Relaxed crystal structures

Zr3TcH8 (Pm-3m), relaxed in r2SCAN:
{"group": "Pm-3m", "cell": {"a": 4.671}, "sites": [["Zr", "3c", 0, 0.5, 0.5], ["Tc", "1a", 0, 0, 0], ["H", "8g", 0.2323, 0.2323, 0.2323]]}

ZrH3 (Pm-3n), relaxed in r2SCAN:
{"group": "Pm-3n", "cell": {"a": 3.851}, "sites": [["Zr", "2a", 0, 0, 0], ["H", "6c", 0.25, 0, 0.5]]}

ZrH3 (P63/mmc), relaxed in r2SCAN:
{"group": "P6_3/mmc", "cell": {"a": 3.427, "c": 5.987}, "sites": [["Zr", "2c", "1/3", "2/3", 0.25], ["H", "2b", 0, 0, 0.25], ["H", "4f", "1/3", "2/3", 0.595]]}

ZrH3 (Fm-3m), relaxed in r2SCAN:
{"group": "Fm-3m", "cell": {"a": 4.831}, "sites": [["Zr", "4a", 0, 0, 0], ["H", "4b", 0.5, 0.5, 0.5], ["H", "8c", 0.25, 0.25, 0.25]]}

ScZrH6 (Pm-3), relaxed in r2SCAN:
{"group": "Pm-3", "cell": {"a": 3.822}, "sites": [["Zr", "1a", 0, 0, 0], ["Sc", "1b", 0.5, 0.5, 0.5], ["H", "6f", 0.2472, 0, 0.5]]}

HfZrH6 (Pm-3), relaxed in r2SCAN:
{"group": "Pm-3", "cell": {"a": 3.824}, "sites": [["Zr", "1a", 0, 0, 0], ["Hf", "1b", 0.5, 0.5, 0.5], ["H", "6f", 0.2519, 0, 0.5]]}

HfH3 (P63/mmc), relaxed in r2SCAN:
{"group": "P6_3/mmc", "cell": {"a": 3.375, "c": 5.868}, "sites": [["Hf", "2c", "1/3", "2/3", 0.25], ["H", "2b", 0, 0, 0.25], ["H", "4f", "1/3", "2/3", 0.5936]]}

ZrMo3Tc4 (Im-3m), relaxed in r2SCAN:
{"group": "Im-3m", "cell": {"a": 6.291}, "sites": [["Zr", "2a", 0, 0, 0], ["Mo", "6b", 0, 0.5, 0.5], ["Tc", "8c", 0.25, 0.25, 0.25]]}

ZrMo3Tc4 (Im-3m), relaxed in PBEsol:
{"group": "Im-3m", "cell": {"a": 6.25}, "sites": [["Zr", "2a", 0, 0, 0], ["Mo", "6b", 0, 0.5, 0.5], ["Tc", "8c", 0.25, 0.25, 0.25]]}

ZrMo5Tc6 (P4/mmm), relaxed in r2SCAN:
{"group": "P4/mmm", "cell": {"a": 4.423, "c": 9.44}, "sites": [["Zr", "1a", 0, 0, 0], ["Mo", "1c", 0.5, 0.5, 0], ["Tc", "4i", 0, 0.5, 0.1743], ["Mo", "2g", 0, 0, 0.3331], ["Mo", "2h", 0.5, 0.5, 0.3351], ["Tc", "2e", 0, 0.5, 0.5]]}

ZrMo4Tc4 (I4/mmm), relaxed in r2SCAN:
{"group": "I4/mmm", "cell": {"a": 9.454, "c": 3.147}, "sites": [["Zr", "2a", 0, 0, 0], ["Tc", "8h", 0.3304, 0.3304, 0], ["Mo", "8i", 0.3367, 0, 0]]}

ZrTc3 (Fm-3m), relaxed in PBEsol:
{"group": "Fm-3m", "cell": {"a": 6.28}, "sites": [["Zr", "4a", 0, 0, 0], ["Tc", "4b", 0.5, 0.5, 0.5], ["Tc", "8c", 0.25, 0.25, 0.25]]}

ZrW3Tc4 (Im-3m), relaxed in PBEsol:
{"group": "Im-3m", "cell": {"a": 6.262}, "sites": [["Zr", "2a", 0, 0, 0], ["W", "6b", 0, 0.5, 0.5], ["Tc", "8c", 0.25, 0.25, 0.25]]}

ZrTc2 (Fd-3m), relaxed in PBEsol:
{"group": "Fd-3m", "origin": 2, "cell": {"a": 7.364}, "sites": [["Zr", "8a", 0.125, 0.125, 0.125], ["Tc", "16d", 0.5, 0.5, 0.5]]}

HfZrTc4 (F-43m), relaxed in PBEsol:
{"group": "F-43m", "cell": {"a": 7.347}, "sites": [["Zr", "4a", 0, 0, 0], ["Hf", "4c", 0.25, 0.25, 0.25], ["Tc", "16e", 0.6249, 0.6249, 0.6249]]}

HfZrTc4 (F-43m), relaxed in r2SCAN:
{"group": "F-43m", "cell": {"a": 7.395}, "sites": [["Zr", "4a", 0, 0, 0], ["Hf", "4c", 0.25, 0.25, 0.25], ["Tc", "16e", 0.6249, 0.6249, 0.6249]]}
